Relaxed surfaces of Zn2In2S5 (R3m)

Miller indices refer to the conventional cell with roughly a = 3.9 Å, c = 46.9 Å. A slab's termination, or an adsorbate's site, needn't be the most stable one. Unless it was free, the lattice is the bulk crystal's, which may come from another functional.

A (0001) slab (2 In, 5 S and 2 Zn atoms), relaxed in r2SCAN+rVV10 with the first 3 atoms held:
9
Lattice="3.8643 0 0 -1.9321 3.3466 0 0 0 26.8102" pbc="T T F"
In 0 0 11.554
S 1.932 1.116 13.041
Zn 1.932 1.116 15.268
S 0 0 7.203
Zn 0 2.231 7.696
S 0 2.231 10.287
S 0 2.231 16.171
In 0 2.231 18.633
S 1.932 1.116 19.748

A (11-20) slab (12 In, 30 S and 12 Zn atoms), relaxed in r2SCAN+rVV10 with the first 18 atoms held:
54
Lattice="6.6931 0 0 2.231 15.1639 0 0 0 24.0007" pbc="T T F"
Zn 6.693 0.028 11.034
S 4.462 0.884 11.034
In 4.462 3.377 11.034
S 6.693 4.399 11.034
S 4.462 7.093 11.034
Zn 6.693 7.72 11.034
S 6.693 10.186 11.034
In 4.462 11.477 11.034
S 2.231 12.964 11.034
Zn 3.347 0.028 12.966
S 1.116 0.884 12.966
In 1.116 3.377 12.966
S 3.347 4.399 12.966
S 1.116 7.093 12.966
Zn 3.347 7.72 12.966
S 3.347 10.186 12.966
In 7.809 11.477 12.966
S 5.578 12.964 12.966
S 6.993 3.9 6.658
S 2.395 12.815 6.928
S 4.33 7.146 7.035
S 6.543 10.396 7.045
S 4.509 0.56 7.183
In 5.01 2.882 7.446
Zn 6.139 8.206 7.572
In 4.45 11.595 7.563
Zn 8.864 14.863 7.78
In 1.063 4.823 8.752
S 3.556 4.23 8.922
S 1.113 7.278 8.993
Zn 3.536 7.7 9.043
In 7.792 11.543 9.036
Zn 3.2 0.191 9.118
S 1.064 1.02 9.194
S 3.248 10.127 9.193
S 5.637 13.052 9.247
S 4.411 1.02 14.807
S 6.594 10.127 14.808
S 2.29 13.052 14.753
Zn 6.547 0.191 14.883
S 4.46 7.278 15.008
Zn 6.882 7.7 14.957
In 4.446 11.543 14.965
S 6.902 4.23 15.079
In 4.41 4.823 15.249
Zn 5.518 14.863 16.221
Zn 2.792 8.206 16.429
In 7.796 11.595 16.437
In 1.664 2.882 16.555
S 1.162 0.56 16.817
S 7.676 7.146 16.965
S 3.197 10.396 16.955
S 5.742 12.815 17.073
S 3.647 3.9 17.342

A (10-14) slab (16 In, 40 S and 16 Zn atoms), relaxed in r2SCAN+rVV10 with the first 26 atoms held:
72
Lattice="7.7285 0 0 0 15.8068 0 0 0 27.026" pbc="T T F"
S 0 4.221 11.162
S 3.864 4.221 11.162
In 0 11.64 11.304
In 3.864 11.64 11.304
Zn 0 0.027 12.396
Zn 3.864 0.027 12.396
S 0 7.435 12.542
S 3.864 7.435 12.542
S 1.932 10.716 12.739
S 5.796 10.716 12.739
S 0 13.697 13.025
S 3.864 13.697 13.025
Zn 1.932 8.351 13.435
Zn 5.796 8.351 13.435
In 0 3.87 13.591
In 3.864 3.87 13.591
S 0 1.478 14.295
S 3.864 1.478 14.295
S 1.932 5.165 14.373
S 5.796 5.165 14.373
In 1.932 12.585 14.515
In 5.796 12.585 14.515
Zn 1.932 0.971 15.607
Zn 5.796 0.971 15.607
S 1.932 8.379 15.752
S 5.796 8.379 15.752
In 5.797 11.739 7.574
S 5.801 3.108 8.146
S 3.891 15.597 8.139
S 7.703 15.597 8.138
S 1.937 3.168 8.17
In 1.932 10.586 8.758
S 5.796 7.147 9.072
S 1.931 7.253 9.126
Zn 1.933 15.024 9.209
In 0.015 1.938 9.336
In 3.862 1.938 9.337
S 4.136 9.96 9.268
S 7.457 9.96 9.268
Zn 5.798 15.034 9.376
In 5.797 4.918 9.771
In 1.933 4.992 9.799
S 1.932 12.795 9.85
S 5.797 12.866 9.985
Zn 3.907 7.829 10.337
Zn 7.685 7.829 10.337
S 1.929 0.694 11.107
S 5.794 0.799 11.168
S 0.006 11.624 15.919
S 3.858 11.624 15.919
S 5.797 14.579 16.147
S 1.932 14.59 16.24
Zn 0.005 9.393 16.654
Zn 3.859 9.393 16.654
In 5.796 6.042 16.827
In 1.932 6.069 16.841
S 5.796 2.66 17.124
S 1.932 2.315 17.474
In 3.922 13.606 17.831
In 7.671 13.607 17.831
Zn 4.013 1.709 18.142
Zn 7.579 1.71 18.142
S 0.002 5.503 18.104
S 3.861 5.503 18.104
S 0.068 9.299 18.928
S 3.796 9.299 18.928
Zn 5.796 10.354 19.018
Zn 1.932 10.619 19.052
S 5.797 12.572 19.172
S 1.932 12.873 19.248
S 4.742 15.777 19.413
S 6.852 15.777 19.414

A (01-12) slab (16 In, 40 S and 16 Zn atoms), relaxed in r2SCAN+rVV10 with the first 28 atoms held:
72
Lattice="7.7285 0 0 0 15.3271 0 0 0 27.5837" pbc="T T F"
S 1.932 6.206 11.385
S 5.796 6.206 11.385
Zn 0 14.38 11.46
Zn 3.864 14.38 11.46
In 1.932 10.543 12.023
In 5.796 10.543 12.023
S 0 3.378 12.096
S 3.864 3.378 12.096
Zn 0 6.664 12.58
Zn 3.864 6.664 12.58
S 0 9.103 12.938
S 3.864 9.103 12.938
S 0 14.903 13.792
S 3.864 14.903 13.792
In 0 2.042 14.155
In 3.864 2.042 14.155
S 1.932 11.689 14.447
S 5.796 11.689 14.447
S 0 5.719 14.696
S 3.864 5.719 14.696
Zn 1.932 13.893 14.771
Zn 5.796 13.893 14.771
In 0 10.056 15.334
In 3.864 10.056 15.334
S 1.932 2.891 15.407
S 5.796 2.891 15.407
Zn 1.932 6.176 15.89
Zn 5.796 6.176 15.89
In 3.864 4.958 6.767
S 0 0.684 7.468
S 1.964 12.53 7.679
S 5.765 12.53 7.679
S 3.864 7.201 8.039
S 0 6.975 8.112
Zn 1.458 14.625 8.281
Zn 6.27 14.625 8.281
S 2.088 3.423 8.435
S 5.641 3.423 8.435
In 0 4.644 8.466
In 0 11.329 8.842
In 3.864 11.31 8.893
Zn 2.022 7.283 9.376
Zn 5.706 7.283 9.376
S 1.91 9.695 9.595
S 5.818 9.695 9.595
S 1.961 0.026 10.549
S 5.767 0.026 10.549
In 1.941 2.584 10.693
In 5.788 2.584 10.693
S 0 12.183 11.251
S 3.864 12.171 11.285
S 1.941 8.62 16.243
S 5.787 8.62 16.243
S 1.933 14.488 17.003
S 5.795 14.488 17.003
Zn 0 13.427 17.522
In 1.823 1.659 17.599
In 5.906 1.659 17.599
S 0 11.246 17.886
S 3.864 11.328 17.927
S 1.944 5.341 18.088
S 5.784 5.341 18.088
Zn 3.864 13.623 18.159
In 1.961 9.564 18.579
In 5.768 9.564 18.579
Zn 0 6.359 18.666
Zn 3.864 6.389 18.666
S 3.864 1.635 19.078
S 0 1.974 19.1
S 0 8.395 19.718
S 3.864 8.385 19.77
S 3.864 15.079 19.945
